Relaxed structures: amorphous Sb36Ge24S40

A learned potential made each cell by melting and quenching, and DFT then relaxed it at 0 K.

A cell of the glass, with its volume free (24 Ge, 40 S and 36 Sb atoms), relaxed in r2SCAN+rVV10:
100
Lattice="13.9583 0 0 0 13.9583 0 0 0 13.9583" pbc="T T T"
S 12.634 1.759 0.237
Sb 5.503 3.722 0.194
Ge 12.489 9.139 0.26
Sb 9.87 11.835 0.713
Ge 3.997 7.138 0.849
Ge 2.49 9.086 0.774
Sb 7.67 5.51 0.966
Sb 6.539 10.069 0.978
Sb 7.612 13.89 1.229
Sb 9.998 8.86 1.29
S 1.201 13.055 1.528
Sb 3.141 4.759 1.575
Sb 10.954 5.925 1.555
Sb 3.938 11.127 1.782
Ge 13.717 0.85 1.953
S 5.963 2.012 1.978
Sb 13.851 5.79 2.137
Sb 0.249 8.673 2.228
Sb 6.164 7.589 2.344
Ge 10.369 3.321 2.562
Ge 2.848 0.591 2.711
S 1.128 2.292 2.837
S 8.825 0.6 3.233
S 12.13 13.827 3.153
Sb 11.207 9.938 3.645
S 8.633 4.14 4.042
S 7.458 10.924 3.974
S 3.74 10.128 4.111
Sb 7.172 2.192 4.214
S 12.15 3.564 4.158
Ge 4.611 5.119 4.209
Sb 1.589 11.313 4.702
S 2.902 6.782 4.789
Sb 11.295 7.302 4.826
S 2.129 13.666 4.786
Ge 0.842 5.68 4.985
S 3.884 3.159 5.087
Sb 9.336 11.993 5.129
Sb 12.887 0.658 5.412
Sb 5.722 11.975 5.466
Sb 8.813 8.153 5.964
Sb 1.559 3.273 6.13
S 10.552 1.227 6.201
Sb 10.866 3.687 6.239
S 5.895 6.119 6.176
S 12.623 12.174 6.194
Sb 13.644 7.643 6.519
S 7.501 13.181 6.617
Ge 3.791 6.92 6.978
S 5.824 9.949 6.95
S 9.598 10.309 7.081
S 2.052 11.357 7.209
S 3.62 0.924 7.556
S 13.034 3.735 7.556
S 7.11 2.246 7.828
Ge 2.663 4.895 7.881
Ge 0.002 12.201 7.981
S 9.189 7.024 8.138
Ge 4.028 12.569 8.249
Ge 6.695 5.254 8.297
S 0.042 0.392 8.449
Sb 7.496 10.842 8.474
Sb 12.72 5.945 8.65
Ge 5.134 2.056 8.783
Sb 2.028 8.428 8.795
Ge 10.485 0.385 9.011
S 4.507 4.208 9.105
S 10.298 2.791 9.346
S 5.838 7.196 9.339
Ge 7.775 8.314 9.364
Ge 2.007 1.158 9.548
S 13.653 10.689 9.585
Sb 1.313 5.903 9.94
S 8.163 0.17 9.989
Ge 7.963 2.626 10.043
S 2.676 12.85 10.196
S 5.059 1.571 10.941
S 13.464 2.779 10.943
S 5.163 10.156 10.914
Sb 11.454 10.459 10.876
Ge 3.393 8.708 11.118
Ge 5.021 13.139 11.054
S 11.272 0.081 11.395
Ge 11.235 2.631 11.604
Sb 8.757 8.521 11.849
Sb 12.735 7.91 11.865
Ge 9.119 13.877 11.978
Sb 8.365 5.737 12.118
Sb 4.736 6.69 12.317
Ge 6.201 8.928 12.555
S 1.913 9.651 12.606
S 8.508 11.838 12.572
Sb 11.217 5.524 12.663
Ge 0.322 2.853 13.031
Sb 1.893 13.263 12.983
S 2.266 1.742 13.089
Sb 12.483 11.661 13.337
S 4.314 13.011 13.338
S 8.569 1.49 13.466
Sb 1.082 5.374 13.473

A cell of the glass, with its volume free (24 Ge, 40 S and 36 Sb atoms), relaxed in r2SCAN+rVV10:
100
Lattice="14.0565 0 0 0 14.0565 0 0 0 14.0565" pbc="T T T"
Sb 10.252 7.213 0.131
Sb 1.917 13.766 0.375
S 8.612 1.215 0.52
Sb 7.364 7.268 0.594
Sb 8.777 11.468 0.804
S 0.639 3.719 0.973
S 10.964 4.054 1.34
S 13.681 7.511 1.603
Sb 4.87 10.141 1.806
Ge 7.495 9.491 2.116
Ge 0.209 5.459 2.378
Ge 11.534 8.054 2.421
S 5.6 1.656 2.548
Ge 7.847 1.424 2.562
S 3.621 7.022 2.631
S 4.4 12.456 2.652
S 11.833 13.732 2.837
Ge 12.106 4.692 3.169
S 1.678 10.116 3.202
S 8.615 3.312 3.541
S 2.942 3.628 3.603
Sb 5.516 3.854 3.636
S 8.007 13.53 3.694
Ge 3.689 8.898 3.834
Ge 2.067 5.874 3.987
S 11.072 6.487 4.024
Sb 13.052 10.164 3.99
Ge 2.677 11.971 4.022
S 1.28 13.753 3.991
Ge 10.153 13.188 4.202
Ge 13.327 12.79 4.32
Sb 8.29 8.81 4.642
S 6.927 6.701 4.726
S 10.5 11.015 4.719
Sb 12.593 2.708 4.913
S 6.803 10.626 5.483
S 0.269 4.248 5.797
S 5.613 2.761 5.865
Sb 8.751 2.981 6.004
S 10.313 0.237 6.121
Sb 2.443 3.147 6.068
S 3.3 11.688 6.132
S 0.188 7.258 6.54
Ge 12.38 13.49 6.512
S 11.086 3.669 6.56
Sb 3.34 9.133 6.559
Sb 8.117 5.8 6.712
Sb 3.409 5.863 6.755
Sb 13.517 9.611 6.892
Ge 5.727 4.655 7.179
S 11.245 8.75 7.248
Ge 10.044 10.745 7.25
Ge 5.917 9.554 7.257
S 13.557 1.046 7.503
S 12.023 11.922 8.033
S 7.289 8.131 8.163
Sb 6.18 13.258 8.357
Ge 0.141 6.778 8.756
S 5.567 10.989 9.038
Sb 1.228 12.748 9.054
Sb 2.468 1.318 9.221
S 8.442 13.301 9.248
Ge 7.056 2.087 9.305
S 8.87 3.582 9.272
S 5.365 3.723 9.259
Sb 11.956 1.293 9.427
Sb 11.96 5.404 9.398
Sb 2.452 5.619 9.509
Sb 3.124 8.421 9.919
Sb 0.296 9.2 9.99
S 13.171 3.345 10.16
Sb 5.818 6.024 10.402
Ge 8.624 5.574 10.621
Sb 10.001 9.756 10.704
Sb 4.474 14.014 10.749
Ge 13.433 13.463 10.782
Sb 3.029 11.556 11.011
Ge 8.591 12.008 11.121
Ge 9.596 2.409 11.394
S 7.373 1.48 11.593
Sb 11.836 7.261 11.636
Ge 11.791 11.715 11.566
Sb 1.863 2.622 11.745
Sb 6.651 8.65 12.231
S 10.159 13.221 12.205
S 1.242 5.895 12.298
S 5.1 4.738 12.384
S 8.905 4.354 12.645
Ge 0.224 0.704 12.659
Sb 0.281 8.17 12.744
Sb 3.79 8.623 12.835
Sb 6.627 11.52 12.949
Sb 4.042 1.317 13.274
S 2.189 11.609 13.328
Ge 10.245 9.768 13.413
S 12.389 10.654 13.513
S 12.357 1.387 13.616
Ge 7.103 2.85 13.615
Sb 12.672 3.822 13.633
Sb 3.325 5.884 13.683

A cell of the glass, with its volume free (24 Ge, 40 S and 36 Sb atoms), relaxed in r2SCAN+rVV10:
100
Lattice="14.0943 0 0 0 14.0943 0 0 0 14.0943" pbc="T T T"
S 10.652 6.634 0.004
Sb 12.552 4.95 0.06
S 10.838 0.063 0.205
Ge 8.646 1.016 0.361
S 5.825 1.992 0.402
S 2.392 4.22 0.431
S 3.164 7.447 0.64
Ge 4.28 5.446 0.698
S 3.965 12.956 0.704
S 13.752 12.3 1.027
Sb 7.87 7.817 1.419
Ge 4.492 9.078 1.439
Ge 12.04 1.615 1.45
S 10.996 3.56 1.532
S 10.229 10.892 1.488
S 13.619 6.159 1.909
Sb 2.308 1.458 1.993
Sb 12.546 10.256 2.045
Ge 1.375 4.965 2.36
S 8.586 1.324 2.594
S 3.154 10.399 2.619
Sb 8.232 5.261 2.653
S 5.909 8.217 2.903
Ge 9.298 9.47 3.043
Ge 13.861 13.158 3.047
Sb 5.367 4.774 3.075
Sb 4.949 1.873 3.196
S 0.816 3.011 3.297
S 12.354 0.739 3.448
Sb 1.367 8.865 3.424
Sb 9.284 13.214 3.644
S 11.123 8.253 3.663
S 1.801 13.755 3.708
S 7.045 12.221 3.778
Sb 2.859 6.396 4.123
S 12.868 11.543 4.303
Ge 7.925 10.497 5.041
Sb 8.389 6.2 5.361
Ge 11.599 9.588 5.524
Sb 8.07 3.334 5.63
Sb 3.867 2.653 5.819
Sb 5.617 6.73 5.914
S 13.388 8.152 5.945
S 9.385 0.064 6.01
Ge 1.24 9.321 6.042
S 11.628 4.534 6.195
Sb 1.785 4.574 6.2
Sb 5.68 9.491 6.609
S 1.24 11.409 6.837
Sb 0.287 0.365 6.885
Ge 8.68 12.189 6.902
Sb 4.487 12.879 7.008
Ge 9.951 3.611 7.457
Ge 2.866 0.902 7.605
S 2.17 8.007 7.572
Sb 6.113 2.97 7.677
Sb 11.474 6.465 7.728
S 9.335 8.87 8.046
Sb 13.356 2.576 8.349
Ge 5.513 5.532 8.273
S 12.306 10.666 8.397
Ge 3.819 9.195 8.567
Ge 10.079 10.923 8.641
Sb 6.856 13.409 8.57
Ge 7.177 8.974 8.73
Sb 12.556 13.138 8.684
Sb 2.888 5.27 8.798
S 9.621 5.294 8.938
S 13.665 5.821 8.93
Sb 2.683 11.609 8.851
Sb 10.607 1.564 9.056
Sb 3.314 2.567 9.705
Sb 6.705 6.869 10.294
Sb 6.778 11.12 10.336
S 0.726 9.309 10.392
Ge 13.628 7.387 10.465
S 11.449 7.82 10.553
Sb 0.727 2.612 10.851
Sb 4.094 7.952 10.94
S 7.054 2.652 11.251
Sb 9.464 11.41 11.27
S 1.334 0.247 11.409
Sb 11.034 3.147 11.426
Sb 13.453 12.926 11.457
S 4.716 13.907 11.67
Ge 4.664 10.365 12.069
Ge 5.004 3.036 12.389
S 0.358 6.7 12.442
S 9.029 9.261 12.434
Ge 12.125 0.948 12.539
Ge 3.075 12.48 12.645
Ge 11.03 8.309 12.674
Sb 0.82 9.101 12.833
Sb 8.593 3.329 13.007
S 5.588 5.26 13.039
S 12.527 9.888 13.23
Ge 5.57 14.011 13.718
S 7.636 13.17 13.874
S 5.86 9.938 13.99
S 13.698 1.716 14.068

A cell of the glass, with its volume free (24 Ge, 40 S and 36 Sb atoms), relaxed in r2SCAN+rVV10:
100
Lattice="14.1098 0 0 0 14.1098 0 0 0 14.1098" pbc="T T T"
S 7.823 8.379 0.036
S 5.191 2.923 0.543
Ge 11.951 12.592 0.47
S 4.886 6.354 0.624
Sb 13.223 4.006 0.709
S 8.302 4.812 0.661
Ge 1.347 12.413 0.769
S 1.12 2.662 1.184
Ge 13.281 9.177 1.401
Sb 6.519 11.014 1.516
S 10.579 6.945 1.589
S 12.756 0.182 1.668
Ge 2.942 9.112 1.881
Sb 8.095 6.912 2.006
S 0.936 10.42 2.146
Sb 11.079 10.609 2.06
Sb 8.46 13.209 2.179
Sb 13.772 6.819 2.439
S 2.103 7.076 2.457
S 4.662 12.048 2.749
S 6.887 0.895 2.864
S 3.333 1.209 3.311
Sb 11.802 2.909 3.468
S 5.497 8.597 3.79
Ge 5.095 14.032 3.784
Sb 4.751 4.832 3.878
Sb 1.357 14.008 4.193
Sb 7.608 4.627 4.399
Sb 12.039 11.99 4.359
S 1.223 3.974 4.527
Ge 14.009 2.171 4.835
Ge 5.6 10.668 4.905
Sb 9.185 12.492 4.951
Sb 10.095 1.118 5.175
Sb 11.237 5.025 5.209
Ge 4.51 7.14 5.18
S 3.294 10.867 5.341
Sb 13.634 7.191 5.541
Sb 3.288 3.315 5.828
Ge 12.699 9.742 5.804
S 5.551 13.723 5.942
Sb 7.594 2.255 6.007
Ge 2.231 7.539 6.103
Sb 8.426 6.331 6.605
S 1.867 14.09 6.616
S 8.99 9.652 6.789
S 0.337 10.701 7.093
Sb 3.673 12.491 7.124
Ge 5.986 7.237 7.187
Sb 13.66 2.064 7.525
Sb 2.358 5.34 7.654
S 5.7 9.448 7.742
Ge 11.078 9.727 7.651
Sb 10.989 1.134 7.866
Sb 11.585 3.989 7.866
Sb 2.371 9.471 7.979
S 5.643 3.759 8.13
Sb 8.174 3.975 8.284
S 11.374 11.921 8.276
Sb 13.554 6.488 8.532
Ge 7.687 10.176 8.555
Ge 4.74 5.755 8.699
S 7.818 12.366 8.653
Sb 13.598 11.881 9.215
Sb 11.343 8.008 9.636
S 4.474 0.486 9.705
Sb 1.762 2.931 9.895
Sb 1.371 7.845 10.146
S 7.946 1.048 10.182
Ge 13.415 9.481 10.504
S 8.024 9.292 10.557
S 1.068 0.623 10.731
Ge 6.966 13.012 10.758
Sb 5.815 2.217 10.924
S 13.894 3.869 11.017
Ge 9.941 10.664 11.048
S 2.917 11.599 11.12
S 11.328 0.345 11.25
Ge 4.459 5.713 11.157
Ge 3.027 13.843 11.239
Ge 9.82 2.17 11.469
S 3.271 3.866 11.777
S 6.639 5.126 11.778
S 8.667 12.148 12.488
S 12.639 6.799 12.575
Sb 0.599 5.445 12.788
Sb 4.922 7.881 12.777
Ge 13.031 9.119 12.949
Ge 10.278 13.655 13.04
S 10.728 9.509 13.103
S 3.423 0.374 13.324
Sb 9.865 7.122 13.323
S 13.725 11.992 13.256
S 2.679 8.865 13.369
Ge 3.166 11.201 13.376
S 5.474 11.316 13.386
Sb 5.888 0.796 13.516
S 9.242 1.429 13.665
Sb 13.812 1.381 13.763
Ge 6.232 4.727 13.944

A cell of the glass, with its volume free (24 Ge, 40 S and 36 Sb atoms), relaxed in r2SCAN+rVV10:
100
Lattice="13.9455 0 0 0 13.9455 0 0 0 13.9455" pbc="T T T"
S 3.8 5.746 0.378
Sb 1.594 12.674 0.547
Ge 2.499 7.616 0.652
Sb 7.993 12.338 0.781
Sb 2.069 4.039 0.898
S 6.12 2.594 1.207
Sb 8.517 1.207 1.462
S 10.599 4.429 1.502
Ge 4.702 0.922 1.741
S 10.049 8.234 1.675
S 6.391 8.391 1.801
Sb 11.26 0.341 1.943
Ge 7.057 6.273 1.873
S 4.001 11.495 2.009
Sb 13.358 2.204 2.153
Sb 12 11.526 2.19
Ge 9.491 6.195 2.435
S 13.188 7.129 2.373
Ge 5.772 12.771 2.443
Sb 1.298 0.201 3.037
Sb 3.098 2.402 3.209
Ge 7.253 3.251 3.238
Sb 3.085 7.953 3.248
S 5.643 5.205 3.452
Ge 11.482 8.266 3.56
Sb 0.906 9.799 3.591
Sb 9.126 11.231 3.649
S 2.126 5.745 3.836
Sb 7.516 8.819 4.025
Ge 13.843 5.87 4.06
Sb 12.351 3.608 4.455
S 10.342 6.379 4.466
Sb 2.726 11.86 4.538
S 6.192 1.899 4.824
Sb 6.735 12.46 4.937
Sb 10.02 0.803 5.059
S 5.756 10.183 5.082
S 12.873 12.848 5.443
Ge 6.045 5.222 5.753
Ge 0.767 8.73 6.036
Sb 10.687 10.52 5.985
S 13.384 6.941 6.057
Ge 8.005 2.164 6.157
Sb 0.288 2.343 6.232
S 8.087 4.463 6.224
S 2.959 8.227 6.349
S 4.096 4.355 6.425
Ge 0.815 12.045 6.556
Ge 12.157 0.708 6.667
S 5.895 7.134 6.876
S 8.958 8.935 6.859
S 4.467 12.525 6.936
Ge 3.238 0.591 7.28
Ge 3.803 6.4 7.422
Sb 9.29 12.61 7.411
S 11.273 4.516 7.566
S 0.132 10.145 7.64
S 7.646 1.409 8.219
Sb 10.66 7.709 8.218
Sb 13.624 4.235 8.326
S 1.286 13.432 8.327
Sb 11.704 13.192 8.86
Ge 5.95 2.817 9.074
Sb 5.554 12.777 9.163
Sb 8.299 6.411 9.411
S 6.939 9.725 9.388
Ge 8.9 10.84 9.409
S 4.255 0.977 9.481
Sb 9.963 4.067 9.613
S 10.819 9.588 9.926
Sb 2.902 5.908 9.978
S 2.646 8.314 9.955
S 3.875 11.257 10.136
S 12.938 6.917 10.179
Sb 13.549 2.303 10.528
Sb 10.833 1.235 10.706
Ge 2.088 12.595 10.718
S 5.207 5.793 10.813
S 6.894 2.581 11.224
Ge 11.743 5.325 11.204
S 8.989 12.253 11.189
S 0.638 10.804 11.46
Sb 6.077 9.622 11.71
Ge 12.042 8.589 11.785
Ge 1.827 8.99 11.928
Ge 8.495 6.807 12.074
Sb 6.718 12.479 12.127
Ge 5.453 4.008 12.261
S 13.132 3.959 12.323
Sb 3.004 2.736 12.437
S 8.263 8.939 12.684
S 10.722 6.664 12.77
S 0.189 0.268 13.058
S 0.744 7.411 13.121
Sb 11.769 13.659 13.091
Sb 3.83 0.126 13.294
S 3.385 9.393 13.486
Sb 9.367 3.378 13.567
Ge 7.269 5.109 13.59
Sb 10.835 11.027 13.615

A cell of the glass, with its volume free (24 Ge, 40 S and 36 Sb atoms), relaxed in r2SCAN+rVV10:
100
Lattice="13.9748 0 0 0 13.9748 0 0 0 13.9748" pbc="T T T"
Sb 3.347 12.449 0.252
Sb 13.926 10.286 0.387
Sb 8.64 2.482 0.552
Sb 12.212 7.938 0.563
Ge 7.947 12.1 0.579
S 3.859 6.81 1.042
S 13.316 3.16 1.143
Sb 9.83 5.138 1.056
S 12.013 11.886 1.056
Ge 6.515 10.044 1.157
S 8.325 8.672 1.478
Ge 7.316 6.028 1.554
S 5.94 4.009 1.703
Sb 0.476 6.574 2.074
S 2.888 3.185 2.268
Ge 6.705 1.158 2.415
S 0.566 13.933 2.534
Ge 0.89 4.043 2.58
S 7.949 13.157 2.551
Ge 13.125 1.637 2.765
Ge 4.144 5.098 2.829
S 11.021 0.944 2.987
S 5.266 9.936 3.001
Sb 11.152 8.237 3.44
S 10.731 4.8 3.49
Sb 11.128 11.22 3.522
S 7.239 6.587 3.842
Sb 1.969 8.145 3.894
S 13.536 11.088 3.868
S 8.097 2.521 4.219
Ge 10.319 2.741 4.163
S 13.908 2.981 4.397
S 2.787 12.106 4.41
Sb 1.824 0.47 4.649
Ge 5.483 8.247 4.577
Ge 13.499 8.957 4.625
S 4.967 0.796 4.85
Sb 7.778 4.662 5.502
Sb 2.051 5.781 5.518
Ge 4.87 12.528 5.623
S 5.388 4.09 5.688
S 8.685 13.648 5.748
Sb 9.471 7.673 6.09
S 13.939 13.437 6.072
S 11.134 2.545 6.229
Sb 7.428 9.599 6.212
S 11.003 11.234 6.558
Sb 13.403 6.057 6.738
Ge 1.812 11.698 6.673
Sb 5.155 1.982 7.018
Ge 8.846 11.802 7.034
Ge 9.775 0.995 7.219
Sb 13.728 8.855 7.268
S 3.651 9.129 7.313
S 2.809 2.865 7.49
Ge 3.506 6.893 7.461
Ge 11.113 9.126 7.509
S 3.532 13.036 7.561
Sb 13.606 1.231 7.81
S 8.21 2.382 8.067
Sb 6.016 6.112 8.082
Sb 5.753 9.919 8.637
S 10.7 5.416 9.013
Sb 11.327 13.7 9.037
Ge 0.292 5.923 9.21
S 2.555 6.316 9.498
S 5.581 4.22 9.622
S 10.429 9.334 9.616
Sb 8.287 12.225 9.596
Sb 1.437 13.929 9.698
Sb 3.166 3.654 9.805
S 13.902 3.731 9.809
S 6.225 7.83 9.827
Sb 1.784 11.045 10.035
Sb 7.674 1.06 10.126
Ge 11.493 3.793 10.357
S 13.601 7.482 10.631
Ge 10.309 1.534 10.762
Sb 11.071 7.19 10.802
Sb 3.848 0.944 11.309
Sb 4.139 11.938 11.481
Sb 13.356 11.069 11.63
Sb 13.654 13.937 11.969
S 7.47 9.866 12.063
Ge 0.083 3.433 12.375
S 12.005 4.671 12.382
S 7.48 3.309 12.564
S 8.524 6.379 12.583
S 1.883 4.783 12.814
Sb 5.283 9.111 12.924
S 10.743 9.31 12.938
S 7.106 13.355 12.851
Ge 8.735 8.439 13.221
Sb 10.317 12.249 13.175
Sb 10.954 1.166 13.347
Ge 5.33 3.899 13.317
Sb 1.921 0.928 13.501
Ge 5.727 6.487 13.608
Ge 1.853 6.954 13.688
Sb 5.287 0.624 13.925
